Relaxed structures: I-42d SiO2(110) on P42/nmc ZrO2(001)

1 cell of SiO2(110) on 2 of ZrO2(001), with [1-1-1] along [110]; the film is strained by +4.1% and −1.5% in the plane and −0.1% along its normal. The learned potential PET-MAD placed the film on the substrate, for up to three pairs of terminations. DFT then relaxed up to 6 Å on each side of the interface, with the rest of the substrate held and the rest of the film rigid, and the same atoms of each slab alone.

The strained slab of I-42d SiO2(110) alone (22 O and 11 Si atoms), relaxed in r2SCAN+rVV10:
33
Lattice="3.5958 3.5958 0 -3.5958 3.5958 0 0 0 32" pbc="T T F"
O 2.062 3.738 6.858
Si 0.992 2.989 7.616
O -0.533 3.419 7.885
O 1.238 1.666 8.496
Si -1.165 4.331 9.058
O 0.067 5.184 9.657
O -1.779 3.445 10.254
Si 0.617 6.138 10.829
O 2.973 3.432 11.357
O 1.208 5.266 12.053
Si 2.437 4.356 12.567
O 0.088 1.653 13.074
O 1.885 3.45 13.785
Si 0.639 2.558 14.292
O -0.61 3.443 14.806
O 1.189 1.646 15.505
Si -1.159 4.356 16.019
O 0.088 5.249 16.526
O -1.71 3.45 17.236
Si 0.639 6.154 17.744
O 2.986 3.443 18.257
O 1.189 5.242 18.956
Si 2.437 4.356 19.47
O 0.088 1.653 19.977
O 1.901 3.439 20.69
Si 0.657 2.542 21.198
O -0.556 3.442 21.757
O 1.194 1.597 22.389
Si -1.166 4.322 22.957
O 0.026 5.248 23.531
O -1.789 3.398 24.129
Si 0.286 6.563 24.418
O 2.84 3.69 25.24
